Relaxed surfaces of TiTeRu (F-43m)

Miller indices refer to the conventional cell with roughly a = 6.1 Å. A slab's termination, or an adsorbate's site, needn't be the most stable one. Unless it was free, the lattice is the bulk crystal's, which may come from another functional.

A (110) slab (7 Ru, 7 Te and 7 Ti atoms), relaxed in r2SCAN+rVV10:
21
Lattice="4.3024 0 0 0 6.0845 0 0 0 27.6072" pbc="T T F"
Te 0 3.234 7.091
Ti 0 0.113 7.542
Ru 2.151 1.553 7.564
Ti 2.151 2.959 9.445
Ru 0 4.572 9.488
Te 2.151 6.017 9.552
Te 0 3.003 11.637
Ru 2.151 1.474 11.666
Ti 0 6.042 11.66
Ti 2.151 3.001 13.804
Ru 0 4.518 13.804
Te 2.151 6.036 13.804
Ru 2.151 1.474 15.941
Ti 0 6.042 15.947
Te 0 3.003 15.97
Ru 0 4.572 18.119
Te 2.151 6.017 18.056
Ti 2.151 2.959 18.162
Ru 2.151 1.553 20.043
Ti 0 0.113 20.065
Te 0 3.234 20.516

A (100) slab (10 Ru, 10 Te and 10 Ti atoms), relaxed in r2SCAN+rVV10:
30
Lattice="6.0845 0 0 0 6.0845 0 0 0 29.9112" pbc="T T F"
Ru 1.521 4.563 7.769
Te 3.245 0.202 8.714
Te 5.882 2.84 8.714
Ti 2.88 3.204 9.002
Ti 0.162 5.922 9.002
Ru 1.521 1.521 10.421
Ru 4.563 4.563 10.421
Ti 3.044 0.002 11.866
Te 6.082 0.003 11.944
Te 3.045 3.039 11.944
Ti 6.082 3.04 11.866
Ru 4.563 1.521 13.437
Ru 1.521 4.563 13.432
Ti 0 0 14.956
Te 3.041 0 14.956
Te 0.001 3.042 14.956
Ti 3.042 3.042 14.956
Ru 1.521 1.521 16.479
Ru 4.563 4.563 16.474
Te 3.045 3.045 17.967
Ti 6.082 3.044 18.046
Ti 3.044 6.082 18.046
Te 6.082 6.081 17.967
Ru 4.563 1.521 19.491
Ru 1.521 4.563 19.491
Ti 0.162 0.162 20.91
Ti 2.88 2.88 20.91
Te 5.882 3.245 21.197
Te 3.245 5.882 21.197
Ru 1.521 1.521 22.142

A (111) slab (4 Ru, 4 Te and 4 Ti atoms), relaxed in r2SCAN+rVV10 with the first 6 atoms held:
12
Lattice="4.3024 0 0 -2.1512 3.726 0 0 0 26.9951" pbc="T T F"
Te 2.151 1.242 10.863
Ru 0 0 11.741
Ti 0 2.484 12.619
Te 0 0 14.376
Ru 0 2.484 15.254
Ti 2.151 1.242 16.132
Te 0 2.484 7.438
Ru 2.151 1.242 8.273
Ti 0 0 9.082
Te 0 2.484 17.906
Ru 2.151 1.242 18.723
Ti 0 0 19.508

A (331) slab (10 Ru, 10 Te and 10 Ti atoms), relaxed in r2SCAN+rVV10 with the first 12 atoms held:
30
Lattice="4.3024 0 0 2.1512 9.3768 0 0 0 27.9609" pbc="T T F"
Te 4.302 3.948 11.538
Ru 2.151 2.468 11.887
Ti 4.302 0.987 12.236
Te 2.151 7.403 12.934
Ru 4.302 5.922 13.282
Ti 2.151 4.442 13.631
Te 2.151 1.481 14.329
Ru 0 0 14.678
Ti 4.302 7.896 15.027
Te 4.302 4.935 15.725
Ru 2.151 3.455 16.074
Ti 4.302 1.974 16.423
Te 4.303 2.872 7.308
Ru 2.151 1.477 7.878
Ti 4.302 0.03 8.217
Te 2.151 6.499 8.575
Ru 4.302 4.902 9.124
Ti 2.151 3.455 9.408
Te 2.151 0.464 10.218
Ru 2.151 8.407 10.491
Ti 4.302 6.841 10.767
Te 2.151 8.374 17.125
Ru 4.302 6.943 17.477
Ti 2.151 5.412 17.848
Te 2.151 2.421 18.486
Ru 4.302 1.011 18.83
Ti 4.302 8.897 19.165
Ru 2.151 4.453 20.027
Te 4.302 6.173 20.129
Ti 4.302 3.111 20.324
